Relaxed surfaces of In8SbAs7 (F-43m)

Miller indices refer to the conventional cell with roughly a = 12.5 Å. A slab's termination, or an adsorbate's site, needn't be the most stable one. Unless it was free, the lattice is the bulk crystal's, which may come from another functional.

A (110) slab (21 As, 24 In and 3 Sb atoms), relaxed in r2SCAN+rVV10 with the first 16 atoms held:
48
Lattice="8.6817 0 0 0 12.2778 0 0 0 25.2704" pbc="T T F"
As 0 0.006 11.511
As 4.341 0 11.511
In 2.176 1.531 11.511
In 6.506 1.531 11.511
As 0 6.133 11.511
Sb 4.341 6.139 11.511
In 2.092 7.729 11.511
In 6.59 7.729 11.511
In 0 10.688 13.603
As 2.166 3.069 13.677
As 6.516 3.069 13.677
In 0 4.608 13.687
As 2.175 9.208 13.686
As 6.507 9.208 13.686
In 4.341 10.747 13.676
In 4.341 4.549 13.76
Sb 0 12.042 6.672
As 4.341 6.01 6.925
As 0 5.991 6.997
As 4.341 12.089 6.979
In 2.21 1.144 7.634
In 6.472 1.144 7.634
In 2.176 7.265 7.717
In 6.506 7.265 7.717
In 4.341 4.583 9.166
In 0 4.647 9.281
In 0 10.83 9.251
In 4.341 10.792 9.293
As 2.158 3.091 9.362
As 6.524 3.091 9.362
As 2.153 9.286 9.379
As 6.528 9.286 9.379
As 4.341 0.036 15.834
As 0 6.185 15.809
As 4.341 6.194 15.822
Sb 0 0.007 15.907
In 2.246 1.651 15.938
In 6.436 1.651 15.938
In 2.169 7.707 15.895
In 6.512 7.707 15.895
In 0 4.203 17.516
In 4.341 10.299 17.516
In 4.341 4.275 17.572
In 0 10.137 17.656
As 2.191 2.965 18.249
As 6.491 2.965 18.249
As 2.231 8.919 18.256
As 6.451 8.919 18.256

A (100) slab (14 As, 16 In and 2 Sb atoms), relaxed in r2SCAN+rVV10 with the first 12 atoms held:
32
Lattice="8.6817 0 0 0 8.6817 0 0 0 26.6768" pbc="T T F"
Sb 0 0 11.778
As 4.341 0 11.784
As 0 4.341 11.772
As 4.341 4.341 11.778
In 4.341 2.176 13.309
In 4.341 6.506 13.309
In 0 2.249 13.368
In 0 6.433 13.368
As 2.175 2.166 14.847
As 6.507 2.166 14.847
As 2.175 6.516 14.847
As 6.507 6.516 14.847
In 4.341 2.257 8.363
In 0 6.505 8.457
As 1.87 2.188 8.602
As 6.812 2.188 8.602
As 2.496 6.466 8.571
As 6.186 6.466 8.571
In 2.272 8.663 10.149
In 6.41 8.663 10.149
In 2.176 4.34 10.243
In 6.505 4.34 10.243
In 2.167 4.344 16.383
In 6.515 4.344 16.383
In 2.158 8.681 16.371
In 6.523 8.681 16.371
As 4.341 0.366 17.94
As 0 4.675 17.968
As 0 8.386 17.992
In 0 2.194 18.149
Sb 4.341 3.898 18.243
In 4.341 6.579 18.281

A (311) slab (21 As, 24 In and 3 Sb atoms), relaxed in r2SCAN+rVV10 with the first 16 atoms held:
48
Lattice="8.6817 0 0 -4.3409 14.397 0 0 0 24.1428" pbc="T T F"
As 0 6.541 10.879
Sb 4.341 6.544 10.874
As -2.175 13.739 10.872
As 2.175 13.739 10.872
In 0 3.923 11.331
In -2.165 11.123 11.34
In 2.165 11.123 11.34
In 4.341 3.832 11.353
As 2.166 3.276 12.727
As 6.516 3.276 12.727
As 0 10.471 12.725
As 4.341 10.473 12.719
In 2.249 0.678 13.137
In 6.433 0.678 13.137
In 0 7.859 13.186
In 4.341 7.9 13.271
Sb -0.984 13.274 6.844
As -1.225 5.914 7.004
As 1.26 5.939 7.028
As -3.67 13.145 7.029
In -0.103 10.917 8.031
In 2.061 3.71 8.131
In 6.668 3.687 8.114
In 4.472 10.849 8.104
As 4.366 2.642 8.922
As 2.153 9.865 8.921
As 0.023 2.41 9.108
As -2.124 9.641 9.083
In -2.03 6.988 9.338
In 2.023 7.138 9.332
In 4.379 14.167 9.437
In -0.048 14.305 9.405
As -2.133 7.111 14.529
As 0.019 14.274 14.513
Sb 8.648 0.009 14.64
As 2.144 7.216 14.555
In 6.569 4.46 15.138
In 2.265 4.636 15.111
In 0.011 11.597 15.16
In 4.362 11.675 15.178
In 3.702 1.723 16.266
In 5.821 8.844 16.358
In 2.962 8.888 16.433
In 0.871 1.895 16.499
As 4.429 4.165 16.613
As 0.065 4.33 16.614
As -2.125 11.286 16.661
As 2.155 11.316 16.66

A (331) slab (28 As, 32 In and 4 Sb atoms), relaxed in r2SCAN+rVV10 with the first 25 atoms held:
64
Lattice="8.6817 0 0 4.3409 18.9214 0 0 0 24.5676" pbc="T T F"
In 4.341 17.89 10.088
As 6.516 16.431 10.347
As 10.848 16.431 10.347
Sb 4.341 6.971 10.352
As 8.682 6.965 10.353
In 8.682 11.879 11.344
In 2.176 2.486 11.409
In 6.506 2.486 11.409
In 4.341 11.953 11.402
As 4.341 0.996 11.76
As 8.682 1.002 11.758
As 6.507 10.458 11.764
As 10.857 10.458 11.764
In 8.682 5.98 12.82
In 6.433 15.49 12.803
In 10.93 15.49 12.803
In 4.341 5.939 12.905
As 2.166 4.48 13.164
As 6.516 4.48 13.164
As 4.341 13.936 13.17
Sb 8.682 13.942 13.168
In 4.341 0.002 14.219
In 6.517 9.457 14.225
In 10.847 9.457 14.225
In 4.341 18.85 14.161
Sb 4.341 18.285 7.18
As 2.148 9.118 7.278
As 6.534 9.118 7.278
As 8.682 18.51 7.327
In 2.184 0.966 7.619
In 6.498 0.966 7.619
In 4.341 10.461 7.648
In 8.682 10.535 7.561
As 8.682 12.865 8.743
As 2.139 3.319 8.771
As 6.542 3.319 8.771
As 4.341 12.838 8.779
In 4.341 4.678 8.902
In 8.682 4.797 8.99
In 6.505 14.254 9.021
In 10.859 14.254 9.021
In 2.083 8.569 9.913
In 6.599 8.569 9.913
In 8.682 17.97 9.953
As 4.341 7.989 14.483
As 8.682 7.972 14.467
As 6.52 17.434 14.488
As 10.844 17.434 14.488
In 2.217 3.298 15.667
In 6.465 3.298 15.667
In 4.341 12.658 15.665
In 8.682 12.607 15.777
As 4.341 1.802 16.1
As 6.485 11.196 16.149
As 10.878 11.196 16.149
Sb 8.682 1.691 16.313
In 8.682 6.3 16.53
In 6.517 15.704 16.507
In 10.846 15.704 16.507
In 4.341 6.366 16.564
As 2.184 5.281 17.486
As 6.498 5.281 17.486
As 4.341 14.671 17.451
As 8.682 14.688 17.504
